Relaxed structures from a DFT study of one Hf atom on free-standing monolayer 1H-WSe2 with one Se vacancy in the upper face

They can include metastable forms and reference structures, such as a clean host or a free molecule. Learned potentials proposed many of the starting structures, and made any amorphous part.

A slab (HfSe53W27, net moment 2 μB), relaxed in r2SCAN+rVV10:
81
Lattice="14.8463 8.5715 0 -14.8463 8.5715 0 0 0 17" pbc="T T F"
Se 14.728 8.523 6.632
Se -11.32 8.428 6.736
Se 1.633 3.083 6.771
Se -1.645 2.919 6.896
Se 11.448 8.506 6.87
Se -9.873 11.435 6.944
Se -4.938 2.861 6.979
Se -6.555 5.707 7.001
Se -3.287 5.716 7.02
Se 6.59 5.719 6.992
Se -0.012 5.799 6.985
Se 3.316 5.759 6.989
Se -8.17 8.556 6.974
Se -4.911 8.569 7.025
Se -1.642 8.598 7.036
Se 1.652 8.6 7.028
Se 4.943 8.588 7.015
Se 8.221 8.56 6.986
Se -6.58 11.416 7.001
Se -3.283 11.433 7.027
Se 0 11.44 7.023
Se 3.296 11.437 7.017
Se 6.619 11.413 7.003
Se 5.021 14.223 6.958
Se -4.975 14.252 6.977
Se -1.638 14.289 6.992
Se 1.626 14.297 6.973
Hf -13.121 9.521 8.203
W 13.195 9.493 8.442
W -3.268 3.77 8.644
W 3.304 3.802 8.588
W -0.009 3.851 8.581
W -8.221 6.652 8.646
W 11.531 6.657 8.605
W -9.871 9.515 8.576
W 9.898 9.515 8.616
W -8.248 12.374 8.644
W 3.34 15.199 8.56
W -0.003 15.42 8.614
W -6.576 3.8 8.665
W -4.928 6.661 8.689
W -1.641 6.681 8.689
W 1.652 6.676 8.671
W 4.953 6.678 8.672
W 8.246 6.657 8.654
W -6.572 9.515 8.673
W -3.287 9.537 8.704
W 0.007 9.546 8.702
W 3.305 9.54 8.691
W 6.605 9.519 8.675
W -4.947 12.381 8.674
W -1.637 12.408 8.683
W 1.641 12.417 8.666
W 4.974 12.371 8.666
W 0.097 0.567 10.167
Se 1.596 2.792 10.242
Se -11.606 8.549 10.191
Se 11.611 8.569 10.22
Se -1.559 2.761 10.299
Se -9.896 5.724 10.295
Se -6.59 5.704 10.336
Se -3.276 5.671 10.337
Se 0.008 5.699 10.323
Se 3.301 5.675 10.309
Se 6.6 5.701 10.324
Se 9.907 5.727 10.315
Se -8.267 8.57 10.297
Se 4.956 8.574 10.349
Se 8.275 8.563 10.316
Se -9.916 11.396 10.268
Se -6.607 11.428 10.33
Se 6.619 11.426 10.338
Se 9.925 11.398 10.31
Se 3.299 11.466 10.339
Se -1.619 14.396 10.293
Se 1.642 14.407 10.27
Se -4.94 8.568 10.359
Se -1.639 8.581 10.368
Se 1.661 8.574 10.355
Se -3.289 11.462 10.355
Se 0.012 11.472 10.355
